Relaxed structures: Pm-3m LaPd3(111) on Fm-3m Ag(111)

1 cell of LaPd3(111) on 4 of Ag(111), with [01-1] along [10-1]; the film is strained by −2.4% and −2.4% in the plane and +2.5% along its normal. The learned potential PET-MAD placed the film on the substrate, for up to three pairs of terminations. DFT then relaxed up to 6 Å on each side of the interface, with the rest of the substrate held and the rest of the film rigid, and the same atoms of each slab alone.

The interface (20 Ag, 5 La and 15 Pd atoms), relaxed in r2SCAN+rVV10:
40
Lattice="5.7737 0 0 -2.8869 5.0002 0 0 0 35.84" pbc="T T F"
Ag 0.001 1.666 6.941
Ag 2.888 1.666 6.941
Ag -1.442 4.166 6.941
Ag 1.445 4.166 6.941
Ag 1.445 2.496 9.3
Ag 4.332 2.496 9.3
Ag 0.001 4.996 9.3
Ag 2.888 4.996 9.3
Ag 1.443 0.833 11.65
Ag 4.33 0.833 11.65
Ag 0 3.334 11.65
Ag 2.887 3.334 11.65
Ag 0.015 1.655 13.941
Ag 2.899 1.645 14.013
Ag -1.421 4.162 14.014
Ag 1.447 4.162 14.009
Ag 0.006 0.02 16.311
Ag -1.408 2.473 16.316
Ag 1.423 2.475 16.31
Ag 0.006 4.99 16.521
Pd 1.395 0.851 18.775
Pd 4.385 0.851 18.774
Pd 0.003 3.263 18.772
La 2.891 3.32 18.939
Pd -1.432 2.482 21.303
Pd 1.437 2.484 21.301
La 0.001 4.988 21.251
Pd 2.887 4.996 21.302
Pd 2.886 1.657 23.75
Pd 1.444 4.154 23.75
La -0.001 1.655 23.75
Pd -1.444 4.156 23.751
Pd 1.463 0.811 26.228
Pd 4.304 0.809 26.23
La 2.886 3.326 26.185
Pd -0.004 3.354 26.229
Pd 5.768 0.007 28.569
Pd 1.426 2.483 28.566
Pd 4.336 2.487 28.564
La -0.012 4.992 28.913

The strained slab of Pm-3m LaPd3(111) alone (5 La and 15 Pd atoms), relaxed in r2SCAN+rVV10:
20
Lattice="5.7737 0 0 -2.8869 5.0002 0 0 0 24" pbc="T T F"
La 2.886 3.321 6.836
Pd 1.425 0.829 7.189
Pd 4.351 0.829 7.187
Pd 0.002 3.296 7.187
Pd 1.465 2.495 9.529
Pd 4.316 2.492 9.53
Pd 2.888 4.959 9.529
La 0 4.984 9.561
La 0.003 1.647 12.001
Pd 2.889 1.648 12
Pd -1.441 4.147 12.002
Pd 1.447 4.146 12
La 2.889 3.317 14.436
Pd 1.467 0.803 14.479
Pd 4.307 0.801 14.481
Pd -0.001 3.346 14.48
Pd 1.429 2.475 16.817
Pd 4.339 2.479 16.815
Pd 2.884 4.999 16.82
La -0.009 4.983 17.163
